Relaxed structures from a DFT study of Cu on Mo's site in free-standing monolayer 2H-MoS2

They can include metastable forms and reference structures, such as a clean host or a free molecule. Learned potentials proposed many of the starting structures, and made any amorphous part.

A slab (CuMo35S72, charge +2, net moment 1 μB), relaxed in r2SCAN+rVV10:
108
Lattice="19.0338 0 0 -9.5169 16.4837 0 0 0 19" pbc="T T F"
S -6.292 12.766 7.843
S 6.291 12.766 7.843
S 9.516 12.787 7.814
S -7.795 15.485 7.767
S 7.796 15.484 7.768
S 6.333 1.848 7.919
S 9.517 1.839 7.912
S 12.7 1.848 7.919
S 4.752 4.569 7.932
S 7.928 4.573 7.915
S 11.105 4.573 7.915
S 14.282 4.569 7.932
S -3.168 7.316 7.921
S 0 7.319 7.933
S 3.167 7.317 7.921
S 6.34 7.305 7.903
S 9.517 7.304 7.896
S 12.693 7.305 7.904
S -4.746 10.049 7.888
S 4.745 10.049 7.888
S 7.924 10.04 7.868
S 11.109 10.04 7.868
S -1.582 10.063 7.904
S 1.581 10.063 7.904
S -3.152 12.81 7.882
S 0 12.819 7.896
S 3.151 12.81 7.882
S -4.717 15.566 7.878
S -1.578 15.575 7.901
S 1.578 15.576 7.901
S 4.717 15.566 7.878
S 15.908 1.85 7.967
S 3.125 1.85 7.967
S -1.575 4.576 7.986
S 1.575 4.575 7.986
S 0 1.799 8.091
Cu 9.516 16.152 9.169
Mo 7.932 8.231 9.448
Mo 11.102 8.231 9.448
Mo -3.172 10.986 9.45
Mo 3.171 10.986 9.449
Mo 6.345 10.968 9.428
Mo 9.517 10.978 9.405
Mo 12.689 10.969 9.428
Mo -7.888 13.703 9.353
Mo -4.747 13.723 9.426
Mo 4.747 13.722 9.427
Mo 7.887 13.703 9.353
Mo -6.302 16.456 9.436
Mo 6.302 16.455 9.437
Mo 6.352 0.006 9.458
Mo 9.517 0.004 9.464
Mo 12.681 0.006 9.458
Mo 4.75 2.744 9.498
Mo 7.931 2.745 9.474
Mo 11.103 2.745 9.475
Mo 14.284 2.744 9.499
Mo 0 5.525 9.529
Mo 3.187 5.506 9.498
Mo 6.346 5.489 9.477
Mo 9.517 5.488 9.468
Mo 12.687 5.489 9.477
Mo 15.846 5.505 9.499
Mo -1.587 8.248 9.479
Mo 1.587 8.248 9.478
Mo 4.763 8.237 9.463
Mo 14.271 8.237 9.463
Mo 0 10.992 9.459
Mo -1.584 13.737 9.452
Mo 1.583 13.737 9.452
Mo -1.564 2.799 9.605
Mo 1.564 2.799 9.607
S 9.516 12.842 10.918
S -7.965 15.583 10.859
S 7.964 15.583 10.861
S 6.351 1.824 11.036
S 9.517 1.828 11.031
S 12.682 1.823 11.037
S 7.936 4.577 11.032
S 11.097 4.577 11.032
S 6.355 7.33 11.022
S 9.517 7.327 11.014
S 12.679 7.33 11.022
S -3.186 7.35 11.039
S 3.185 7.351 11.038
S -4.768 10.077 11.005
S -1.591 10.089 11.021
S 1.59 10.089 11.02
S 4.767 10.077 11.005
S 7.943 10.076 10.986
S 11.091 10.076 10.986
S -6.353 12.813 10.966
S -3.175 12.818 11.002
S 0 12.825 11.013
S 3.174 12.818 11.002
S 6.352 12.813 10.966
S -4.744 15.54 10.997
S 4.743 15.54 10.998
S -1.585 15.564 11.017
S 1.584 15.564 11.017
S 3.175 1.794 11.068
S 15.86 1.794 11.068
S 4.773 4.58 11.052
S 14.261 4.579 11.053
S -1.615 4.664 11.096
S 1.615 4.666 11.096
S 0 7.371 11.057
S 0.001 2.074 11.233

A slab (CuMo35S72, charge +2, net moment 3 μB), relaxed in r2SCAN+rVV10:
108
Lattice="19.0338 0 0 -9.5169 16.4837 0 0 0 19" pbc="T T F"
S 3.198 1.846 7.94
S 6.362 1.839 7.939
S 9.522 1.836 7.94
S 12.688 1.836 7.942
S -1.584 4.593 7.94
S 1.596 4.599 7.935
S 4.773 4.59 7.939
S 7.94 4.584 7.94
S 11.105 4.58 7.942
S 14.272 4.573 7.942
S -3.178 7.322 7.945
S -0.002 7.329 7.942
S 3.175 7.328 7.94
S 6.351 7.327 7.939
S 9.519 7.326 7.941
S 12.686 7.323 7.941
S -4.764 10.069 7.944
S -1.591 10.069 7.942
S 1.579 10.067 7.942
S 4.75 10.062 7.941
S 7.934 10.069 7.94
S 11.096 10.072 7.94
S -6.33 12.814 7.938
S -3.17 12.816 7.941
S -0.008 12.817 7.942
S 3.149 12.807 7.94
S 6.3 12.786 7.935
S 9.508 12.839 7.949
S 4.706 15.548 7.937
S 7.831 15.511 7.947
S -4.735 15.566 7.933
S -1.582 15.569 7.94
S 1.573 15.567 7.943
S 0.014 1.834 7.983
S 15.874 1.815 7.952
S -7.918 15.576 7.979
Mo 3.229 0.018 9.499
Mo 6.357 0.006 9.498
Mo 9.514 0.004 9.5
Mo 12.67 0.004 9.502
Mo 11.104 2.749 9.501
Mo 14.278 2.743 9.502
Mo -1.571 2.784 9.502
Mo 1.63 2.787 9.5
Mo 4.78 2.759 9.498
Mo 7.941 2.753 9.499
Mo 0.003 5.499 9.501
Mo 3.184 5.502 9.499
Mo 6.355 5.5 9.498
Mo 9.521 5.497 9.499
Mo 12.69 5.494 9.501
Mo 15.854 5.487 9.502
Mo -1.59 8.24 9.501
Mo 1.585 8.238 9.5
Mo 4.761 8.237 9.499
Mo 7.933 8.242 9.499
Mo 11.103 8.242 9.5
Mo 14.268 8.237 9.501
Mo -3.176 10.986 9.5
Mo -0.006 10.985 9.5
Mo 3.163 10.98 9.5
Mo 6.339 10.97 9.5
Mo 9.515 10.993 9.499
Mo 12.679 10.986 9.5
Mo -7.891 13.73 9.499
Mo -4.753 13.736 9.499
Mo -1.589 13.737 9.5
Mo 1.574 13.732 9.501
Mo 4.729 13.719 9.501
Mo 7.861 13.695 9.5
Mo 6.273 16.444 9.501
Cu 9.396 16.41 9.499
S 0.017 1.839 11.023
S 9.509 12.84 11.049
S -7.917 15.577 11.02
S 3.2 1.846 11.058
S 6.362 1.838 11.058
S 9.52 1.836 11.06
S 12.687 1.837 11.062
S 15.874 1.814 11.052
S -1.583 4.594 11.063
S 1.597 4.599 11.065
S 4.774 4.589 11.058
S 7.939 4.583 11.058
S 11.104 4.581 11.059
S 14.271 4.574 11.062
S -3.178 7.323 11.057
S -0.002 7.33 11.059
S 3.176 7.328 11.059
S 6.351 7.326 11.058
S 9.519 7.326 11.058
S 12.686 7.324 11.06
S -4.764 10.07 11.056
S -1.592 10.07 11.059
S 1.579 10.067 11.058
S 4.751 10.061 11.058
S 7.935 10.069 11.059
S 11.096 10.072 11.059
S -6.33 12.815 11.06
S -3.171 12.817 11.058
S -0.009 12.817 11.058
S 3.149 12.807 11.062
S 6.302 12.785 11.065
S 4.707 15.547 11.067
S 7.835 15.512 11.05
S -4.735 15.566 11.063
S -1.583 15.569 11.059
S 1.571 15.567 11.06

A slab (CuMo35S72, charge +2, net moment 1 μB), relaxed in r2SCAN+rVV10:
108
Lattice="19.0338 0 0 -9.5169 16.4837 0 0 0 19" pbc="T T F"
S 3.202 1.849 7.94
S 6.366 1.84 7.938
S 9.524 1.836 7.941
S 12.689 1.835 7.945
S -1.583 4.589 7.941
S 1.597 4.601 7.933
S 4.776 4.593 7.937
S 7.942 4.585 7.939
S 11.107 4.58 7.943
S 14.273 4.571 7.944
S -3.178 7.32 7.946
S -0.003 7.327 7.943
S 3.175 7.329 7.939
S 6.352 7.329 7.938
S 9.521 7.327 7.941
S 12.687 7.323 7.941
S -4.765 10.069 7.944
S -1.593 10.068 7.942
S 1.577 10.067 7.942
S 4.748 10.061 7.941
S 7.933 10.071 7.939
S 11.095 10.074 7.94
S -6.332 12.816 7.936
S -3.171 12.816 7.941
S -0.009 12.816 7.943
S 3.146 12.806 7.941
S 6.294 12.782 7.936
S 9.507 12.843 7.95
S 4.7 15.545 7.939
S 7.819 15.504 7.948
S -4.732 15.566 7.929
S -1.581 15.569 7.94
S 1.572 15.566 7.945
S 0.019 1.825 7.992
S 15.876 1.812 7.956
S -7.92 15.585 7.982
Mo 3.241 0.02 9.498
Mo 6.359 0.007 9.497
Mo 9.513 0.004 9.501
Mo 12.668 0.003 9.505
Mo 11.106 2.749 9.502
Mo 14.279 2.741 9.505
Mo -1.568 2.783 9.504
Mo 1.638 2.796 9.501
Mo 4.784 2.762 9.497
Mo 7.944 2.754 9.498
Mo 0.004 5.497 9.501
Mo 3.186 5.503 9.498
Mo 6.357 5.502 9.497
Mo 9.523 5.498 9.499
Mo 12.691 5.494 9.502
Mo 15.856 5.485 9.503
Mo -1.591 8.239 9.501
Mo 1.585 8.238 9.5
Mo 4.761 8.236 9.498
Mo 7.934 8.243 9.498
Mo 11.104 8.243 9.499
Mo 14.268 8.237 9.501
Mo -3.177 10.986 9.499
Mo -0.008 10.984 9.501
Mo 3.161 10.979 9.501
Mo 6.336 10.969 9.5
Mo 9.513 10.996 9.499
Mo 12.679 10.988 9.499
Mo -7.89 13.733 9.497
Mo -4.754 13.738 9.497
Mo -1.59 13.737 9.5
Mo 1.572 13.731 9.503
Mo 4.724 13.716 9.504
Mo 7.852 13.692 9.5
Mo 6.268 16.438 9.504
Cu 9.363 16.39 9.501
S 0.023 1.831 11.017
S 9.509 12.843 11.048
S -7.92 15.588 11.011
S 3.205 1.849 11.057
S 6.365 1.84 11.057
S 9.521 1.837 11.06
S 12.687 1.836 11.064
S 15.877 1.812 11.054
S -1.582 4.591 11.065
S 1.6 4.602 11.067
S 4.777 4.592 11.057
S 7.941 4.585 11.057
S 11.104 4.582 11.059
S 14.272 4.573 11.063
S -3.178 7.322 11.057
S -0.002 7.328 11.059
S 3.176 7.328 11.058
S 6.352 7.328 11.057
S 9.52 7.327 11.057
S 12.686 7.325 11.061
S -4.765 10.071 11.055
S -1.594 10.069 11.059
S 1.576 10.065 11.059
S 4.749 10.059 11.059
S 7.935 10.069 11.059
S 11.096 10.074 11.058
S -6.332 12.818 11.06
S -3.172 12.817 11.057
S -0.012 12.815 11.06
S 3.145 12.804 11.065
S 6.297 12.781 11.068
S 4.701 15.544 11.071
S 7.825 15.506 11.054
S -4.731 15.566 11.064
S -1.584 15.569 11.059
S 1.569 15.566 11.062

A slab (CuMo35S72, net moment 3 μB), relaxed in r2SCAN+rVV10:
108
Lattice="19.0338 0 0 -9.5169 16.4837 0 0 0 19" pbc="T T F"
S 7.741 15.446 7.8
S 12.695 1.832 7.945
S 15.919 1.833 7.942
S 7.932 10.063 7.947
S 3.13 12.796 7.94
S 6.281 12.753 7.907
S 9.543 12.835 7.946
S 4.672 15.536 7.908
S 3.177 1.838 8.043
S 6.346 1.838 7.998
S 9.517 1.834 7.971
S -1.562 4.603 7.986
S 1.606 4.599 8.004
S 4.767 4.579 7.997
S 7.936 4.578 7.977
S 11.11 4.579 7.961
S 14.289 4.574 7.956
S -3.168 7.33 7.969
S 0.003 7.334 7.98
S 3.173 7.327 7.979
S 6.347 7.321 7.971
S 9.524 7.323 7.961
S 12.695 7.325 7.96
S -4.758 10.078 7.969
S -1.593 10.075 7.972
S 1.571 10.066 7.967
S 4.738 10.051 7.954
S 11.11 10.075 7.959
S -6.334 12.836 7.988
S -3.177 12.827 7.983
S -0.02 12.817 7.967
S -4.76 15.58 8.008
S -1.595 15.571 7.981
S 1.558 15.562 7.955
S 0.032 1.85 8.075
S -7.969 15.607 8.088
Mo 7.866 13.702 9.426
Mo 6.315 16.406 9.408
Mo 9.516 0 9.527
Mo 11.117 2.746 9.515
Mo 14.295 2.729 9.496
Mo -1.553 2.793 9.546
Mo 7.946 2.752 9.538
Mo -3.171 5.498 9.525
Mo 6.358 5.501 9.538
Mo 9.529 5.496 9.522
Mo 12.7 5.49 9.514
Mo -4.759 8.242 9.521
Mo -1.588 8.248 9.531
Mo 1.586 8.249 9.535
Mo 4.76 8.243 9.526
Mo 7.938 8.243 9.516
Mo 11.109 8.242 9.516
Mo -6.344 10.989 9.527
Mo -3.175 10.989 9.531
Mo -0.008 10.989 9.527
Mo 3.159 10.982 9.514
Mo 6.327 10.965 9.499
Mo 9.511 10.992 9.502
Mo -1.588 13.737 9.535
Mo 1.572 13.729 9.514
Mo 4.721 13.71 9.476
Mo 3.153 16.48 9.498
Mo 3.221 0.005 9.601
Mo 6.359 0.004 9.553
Mo 1.626 2.819 9.604
Mo 4.779 2.761 9.569
Mo 0.012 5.522 9.551
Mo 3.189 5.519 9.553
Mo -7.911 13.722 9.553
Mo -4.75 13.739 9.552
Cu 0.283 0.22 9.763
S 7.943 15.562 10.905
S 15.897 1.773 11.022
S 6.32 12.811 11.03
S 9.479 12.84 11.041
S 4.754 15.548 11.022
S 6.375 1.839 11.11
S 9.54 1.834 11.082
S 12.711 1.823 11.06
S 3.208 1.854 11.144
S -1.593 4.615 11.097
S 4.783 4.604 11.11
S 7.952 4.587 11.089
S 11.118 4.576 11.072
S 14.282 4.553 11.066
S 1.61 4.653 11.133
S -3.179 7.329 11.081
S 6.358 7.34 11.083
S 9.526 7.33 11.073
S 12.691 7.32 11.073
S -0.003 7.353 11.099
S 3.182 7.353 11.098
S -4.763 10.068 11.082
S -1.591 10.076 11.088
S 1.582 10.082 11.084
S 4.753 10.077 11.073
S 7.929 10.08 11.062
S 11.091 10.076 11.069
S -6.335 12.803 11.101
S -3.164 12.813 11.097
S 0 12.819 11.084
S 3.163 12.816 11.063
S -4.712 15.558 11.13
S -1.569 15.566 11.097
S 1.589 15.563 11.071
S 0.022 1.989 11.2
S -7.844 15.528 11.184

A slab (CuMo35S72, net moment 5 μB), relaxed in r2SCAN+rVV10:
108
Lattice="19.0338 0 0 -9.5169 16.4837 0 0 0 19" pbc="T T F"
S 3.17 1.829 7.949
S 6.348 1.831 7.942
S 9.517 1.831 7.943
S 12.685 1.83 7.945
S -1.588 4.605 7.934
S 1.586 4.605 7.932
S 4.76 4.58 7.941
S 7.931 4.578 7.942
S 11.102 4.577 7.944
S 14.272 4.58 7.944
S -3.175 7.33 7.942
S -0.001 7.337 7.942
S 3.173 7.331 7.941
S 6.345 7.324 7.942
S 9.516 7.324 7.943
S 12.687 7.324 7.942
S -4.755 10.067 7.941
S -1.585 10.073 7.941
S 1.584 10.073 7.941
S 4.753 10.068 7.942
S 7.928 10.069 7.943
S 11.103 10.069 7.943
S -6.322 12.804 7.933
S -3.162 12.813 7.941
S 0 12.817 7.941
S 3.161 12.814 7.943
S 6.321 12.805 7.935
S -4.734 15.553 7.932
S -1.58 15.564 7.942
S 1.58 15.565 7.943
S 4.733 15.554 7.935
S 15.863 1.828 7.953
S -0.002 1.853 7.973
S 9.516 12.822 7.951
S -7.912 15.554 7.972
S 7.908 15.557 7.975
Mo 9.516 -0.001 9.499
Cu 19.029 0 9.502
Mo 4.763 2.749 9.498
Mo 7.932 2.746 9.498
Mo 11.1 2.746 9.5
Mo 14.269 2.749 9.501
Mo -1.605 2.801 9.5
Mo 1.603 2.801 9.498
Mo -3.176 5.504 9.499
Mo -0.001 5.509 9.499
Mo 3.174 5.504 9.498
Mo 6.345 5.495 9.497
Mo 9.516 5.493 9.498
Mo 12.687 5.495 9.499
Mo -1.588 8.246 9.499
Mo 1.586 8.246 9.498
Mo 4.758 8.24 9.498
Mo 7.929 8.239 9.498
Mo 11.103 8.239 9.499
Mo 14.274 8.24 9.499
Mo -6.337 10.98 9.498
Mo -3.169 10.984 9.498
Mo -0.001 10.988 9.499
Mo 3.167 10.984 9.5
Mo 6.336 10.98 9.5
Mo 9.516 10.982 9.499
Mo -7.892 13.692 9.499
Mo -4.745 13.727 9.498
Mo -1.582 13.733 9.499
Mo 1.58 13.733 9.5
Mo 4.743 13.727 9.501
Mo 7.891 13.693 9.501
Mo -6.289 16.47 9.498
Mo -3.162 16.479 9.498
Mo 3.161 16.479 9.501
Mo 6.286 16.47 9.502
S 3.17 1.83 11.046
S 15.863 1.829 11.049
S -0.001 1.855 11.027
S 9.517 12.821 11.049
S -7.91 15.554 11.027
S 7.909 15.556 11.029
S 6.347 1.831 11.054
S 9.515 1.831 11.056
S 12.684 1.831 11.056
S -1.588 4.606 11.065
S 1.587 4.605 11.064
S 4.76 4.58 11.053
S 7.93 4.578 11.054
S 11.101 4.578 11.055
S 14.272 4.581 11.056
S -3.175 7.331 11.056
S -0.001 7.337 11.055
S 3.173 7.331 11.055
S 6.344 7.324 11.054
S 9.516 7.324 11.054
S 12.687 7.324 11.055
S -4.755 10.067 11.056
S -1.585 10.073 11.056
S 1.583 10.072 11.057
S 4.753 10.067 11.056
S 7.929 10.068 11.055
S 11.104 10.068 11.055
S -6.321 12.804 11.064
S -3.163 12.813 11.055
S -0.001 12.817 11.057
S 3.161 12.813 11.057
S 6.32 12.804 11.066
S -4.734 15.554 11.064
S -1.581 15.564 11.056
S 1.579 15.565 11.057
S 4.732 15.553 11.068

A slab (CuMo35S72, net moment 1 μB), relaxed in r2SCAN+rVV10:
108
Lattice="19.0338 0 0 -9.5169 16.4837 0 0 0 19" pbc="T T F"
S 0.002 1.994 7.792
S 3.191 1.799 7.939
S 15.841 1.802 7.924
S -1.604 4.635 7.903
S 1.606 4.63 7.909
S 4.768 4.585 7.948
S 14.264 4.588 7.941
S 0.001 7.355 7.94
S 6.353 1.825 7.96
S 9.515 1.829 7.96
S 12.677 1.824 7.955
S 7.934 4.582 7.962
S 11.097 4.582 7.959
S -3.179 7.344 7.953
S 3.18 7.342 7.956
S 6.352 7.336 7.973
S 9.516 7.337 7.98
S 12.681 7.337 7.97
S -4.761 10.076 7.984
S -1.587 10.081 7.967
S 1.588 10.081 7.968
S 4.762 10.076 7.985
S 7.943 10.09 8.007
S 11.091 10.09 8.006
S -6.336 12.814 8.016
S -3.168 12.814 7.984
S 0 12.818 7.973
S 3.168 12.813 7.984
S 6.338 12.814 8.015
S -4.74 15.544 7.987
S 4.734 15.542 7.981
S -1.581 15.56 7.968
S 1.579 15.559 7.967
S 9.518 12.867 8.079
S -7.939 15.569 8.108
S 7.947 15.577 8.123
Mo -1.579 2.767 9.399
Mo 1.578 2.765 9.41
Mo 9.517 -0.001 9.522
Mo 15.792 0.003 9.544
Mo 7.932 2.748 9.516
Mo 11.101 2.748 9.513
Mo 4.759 2.752 9.501
Mo 14.274 2.753 9.491
Mo -3.179 5.504 9.494
Mo 0 5.511 9.47
Mo 3.178 5.504 9.499
Mo 6.346 5.494 9.517
Mo 9.517 5.495 9.522
Mo 12.687 5.495 9.512
Mo -4.757 8.238 9.526
Mo -1.585 8.244 9.512
Mo 1.585 8.244 9.514
Mo 4.757 8.238 9.529
Mo 7.931 8.242 9.543
Mo 11.103 8.242 9.541
Mo -3.164 10.982 9.537
Mo 0 10.987 9.528
Mo 3.165 10.983 9.538
Mo -1.579 13.733 9.533
Mo 1.579 13.733 9.532
Mo -3.155 16.48 9.528
Mo 3.154 16.48 9.526
Mo 3.239 0.001 9.56
Mo -6.335 10.974 9.559
Mo 6.336 10.975 9.56
Mo 9.517 10.993 9.584
Mo -7.854 13.718 9.627
Mo -4.735 13.721 9.559
Mo 4.737 13.722 9.557
Mo 7.856 13.72 9.626
Cu 9.527 16.052 9.796
S -0.005 1.709 10.877
S 3.145 1.858 11.042
S 15.889 1.858 11.027
S -1.573 4.556 11.011
S 1.57 4.558 11.016
S 6.341 1.842 11.07
S 9.518 1.836 11.073
S 12.695 1.844 11.065
S 4.752 4.578 11.063
S 7.929 4.576 11.074
S 11.106 4.576 11.072
S 14.282 4.576 11.056
S -3.163 7.313 11.069
S -0.001 7.312 11.058
S 3.163 7.315 11.072
S 6.339 7.314 11.085
S 9.518 7.314 11.091
S 12.695 7.313 11.082
S -4.739 10.05 11.098
S -1.578 10.06 11.084
S 1.578 10.06 11.084
S 4.74 10.052 11.099
S 7.924 10.057 11.118
S 11.111 10.056 11.118
S -6.277 12.77 11.143
S -3.144 12.807 11.101
S 0.001 12.815 11.089
S 3.145 12.809 11.101
S 6.279 12.774 11.143
S -4.706 15.565 11.112
S -1.573 15.57 11.085
S 1.574 15.571 11.084
S 4.711 15.568 11.106
S 9.517 12.821 11.157
S -7.781 15.49 11.208
S 7.79 15.495 11.206

A slab (CuMo35S72, net moment 3 μB), relaxed in r2SCAN+rVV10:
108
Lattice="19.0338 0 0 -9.5169 16.4837 0 0 0 19" pbc="T T F"
S 6.348 1.831 7.944
S 9.516 1.832 7.943
S 12.683 1.832 7.943
S -1.588 4.609 7.933
S 1.587 4.604 7.934
S 4.76 4.579 7.944
S 7.931 4.578 7.944
S 11.101 4.579 7.944
S 14.271 4.583 7.944
S -3.173 7.331 7.943
S 0.002 7.337 7.943
S 3.175 7.33 7.943
S 6.346 7.325 7.944
S 9.517 7.325 7.944
S 12.688 7.326 7.943
S -4.751 10.066 7.943
S -1.581 10.072 7.942
S 1.587 10.072 7.942
S 4.756 10.068 7.943
S 7.931 10.071 7.944
S 11.105 10.07 7.945
S -6.313 12.799 7.935
S -3.156 12.81 7.942
S 0.003 12.816 7.942
S 3.163 12.813 7.943
S 6.323 12.806 7.934
S -4.725 15.55 7.935
S -1.577 15.564 7.943
S 1.581 15.565 7.942
S 4.731 15.553 7.933
S -0.005 1.845 7.985
S 3.17 1.824 7.953
S 15.859 1.832 7.951
S 9.521 12.826 7.953
S -7.882 15.539 7.964
S 7.916 15.563 7.984
Mo 9.518 -0.001 9.5
Mo 4.762 2.748 9.5
Mo 7.932 2.746 9.5
Mo 11.1 2.747 9.5
Mo -1.612 2.809 9.5
Mo 1.6 2.8 9.5
Mo 14.267 2.752 9.5
Mo -3.176 5.505 9.5
Mo 0 5.51 9.5
Mo 3.175 5.503 9.5
Mo 6.345 5.495 9.5
Mo 9.516 5.494 9.5
Mo 12.687 5.496 9.5
Mo -4.758 8.24 9.5
Mo -1.585 8.245 9.5
Mo 1.589 8.246 9.5
Mo 4.759 8.241 9.5
Mo 7.93 8.24 9.5
Mo 11.104 8.24 9.5
Mo -6.333 10.977 9.5
Mo -3.164 10.982 9.5
Mo 0.003 10.987 9.5
Mo 3.17 10.984 9.5
Mo 6.338 10.981 9.5
Mo 9.518 10.984 9.5
Mo -7.882 13.689 9.5
Mo -4.736 13.723 9.501
Mo -1.577 13.732 9.5
Mo 1.583 13.733 9.5
Mo 4.745 13.727 9.5
Mo 7.892 13.697 9.5
Cu -9.457 16.448 9.501
Mo -6.279 16.464 9.5
Mo -3.157 16.478 9.5
Mo 3.161 16.481 9.5
Mo 6.278 16.474 9.5
S -0.004 1.846 11.016
S 3.17 1.824 11.047
S 15.859 1.832 11.049
S 9.521 12.826 11.048
S -7.882 15.539 11.037
S 7.916 15.565 11.015
S 6.348 1.831 11.056
S 9.516 1.832 11.057
S 12.683 1.832 11.056
S -1.588 4.609 11.067
S 1.587 4.604 11.066
S 4.76 4.579 11.056
S 7.931 4.578 11.056
S 11.101 4.579 11.056
S 14.271 4.583 11.057
S -3.173 7.331 11.058
S 0.002 7.337 11.057
S 3.175 7.33 11.057
S 6.346 7.325 11.057
S 9.517 7.325 11.056
S 12.688 7.326 11.057
S -4.751 10.066 11.058
S -1.581 10.072 11.058
S 1.587 10.072 11.058
S 4.755 10.068 11.057
S 7.93 10.071 11.056
S 11.105 10.07 11.056
S -6.313 12.799 11.066
S -3.156 12.81 11.058
S 0.003 12.816 11.058
S 3.163 12.813 11.057
S 6.323 12.806 11.066
S -4.725 15.55 11.066
S -1.576 15.564 11.058
S 1.581 15.565 11.057
S 4.731 15.553 11.067

A slab (CuMo35S72, charge +1, net moment 2 μB), relaxed in r2SCAN+rVV10:
108
Lattice="19.0338 0 0 -9.5169 16.4837 0 0 0 19" pbc="T T F"
S 9.514 12.806 7.839
S -7.82 15.511 7.801
S 7.782 15.474 7.793
S 6.343 1.845 7.922
S 9.521 1.837 7.918
S 12.705 1.843 7.926
S 4.757 4.579 7.93
S 7.933 4.574 7.918
S 11.109 4.572 7.918
S 14.286 4.567 7.932
S -3.166 7.316 7.921
S -0.001 7.318 7.931
S 3.166 7.318 7.92
S 6.342 7.31 7.907
S 9.519 7.309 7.9
S 12.695 7.308 7.906
S 4.74 10.048 7.892
S 7.925 10.048 7.875
S -4.748 10.055 7.892
S -1.583 10.065 7.906
S 1.576 10.063 7.907
S 11.107 10.05 7.874
S -6.3 12.782 7.855
S -3.156 12.814 7.89
S -0.005 12.819 7.902
S 3.144 12.807 7.89
S 6.281 12.762 7.854
S -4.722 15.572 7.885
S -1.579 15.574 7.907
S 1.574 15.572 7.908
S 4.709 15.561 7.891
S 15.91 1.837 7.971
S 3.152 1.863 7.951
S -1.57 4.563 7.982
S 1.579 4.574 7.974
S 0.008 1.761 8.1
Cu 9.472 16.108 9.204
Mo 3.216 0.006 9.436
Mo 6.336 10.965 9.435
Mo 9.515 10.983 9.414
Mo 12.688 10.976 9.433
Mo -7.883 13.721 9.38
Mo -4.75 13.728 9.435
Mo 4.736 13.715 9.438
Mo 7.864 13.697 9.377
Mo 6.294 16.453 9.447
Mo 6.354 0.002 9.465
Mo 9.516 0.002 9.47
Mo 12.676 0 9.467
Mo 7.936 2.747 9.477
Mo 11.107 2.745 9.478
Mo 14.289 2.745 9.5
Mo 4.762 2.754 9.494
Mo 0.002 5.52 9.521
Mo 3.185 5.509 9.495
Mo 6.35 5.492 9.477
Mo 9.521 5.49 9.47
Mo 12.692 5.489 9.477
Mo 15.852 5.503 9.495
Mo -1.587 8.247 9.478
Mo 1.585 8.246 9.478
Mo 4.759 8.237 9.464
Mo 7.933 8.235 9.451
Mo 11.104 8.235 9.45
Mo 14.273 8.239 9.463
Mo -3.173 10.987 9.453
Mo -0.004 10.99 9.463
Mo 3.165 10.982 9.454
Mo -1.586 13.737 9.458
Mo 1.578 13.734 9.459
Mo -1.546 2.781 9.603
Mo 1.59 2.785 9.582
S 9.512 12.846 10.932
S 7.909 15.534 10.912
S -7.97 15.582 10.887
S 6.356 1.827 11.036
S 9.52 1.83 11.034
S 12.688 1.825 11.038
S 4.774 4.587 11.048
S 7.939 4.58 11.032
S 11.102 4.579 11.032
S -3.183 7.346 11.036
S 3.182 7.347 11.038
S 6.354 7.332 11.022
S 9.519 7.33 11.014
S 12.683 7.331 11.021
S -4.768 10.078 11.006
S -1.593 10.085 11.022
S 1.585 10.083 11.023
S 4.76 10.071 11.009
S 7.941 10.077 10.991
S 11.092 10.08 10.99
S -6.349 12.816 10.977
S -3.178 12.819 11.007
S -0.005 12.822 11.018
S 3.164 12.811 11.01
S 6.332 12.797 10.981
S 4.734 15.536 11.008
S -4.754 15.55 11.004
S -1.586 15.563 11.024
S 1.579 15.561 11.024
S 3.194 1.805 11.059
S 15.861 1.786 11.066
S 1.614 4.648 11.087
S 14.268 4.58 11.051
S -1.607 4.653 11.088
S -0.001 7.363 11.053
S 0.008 2.033 11.207
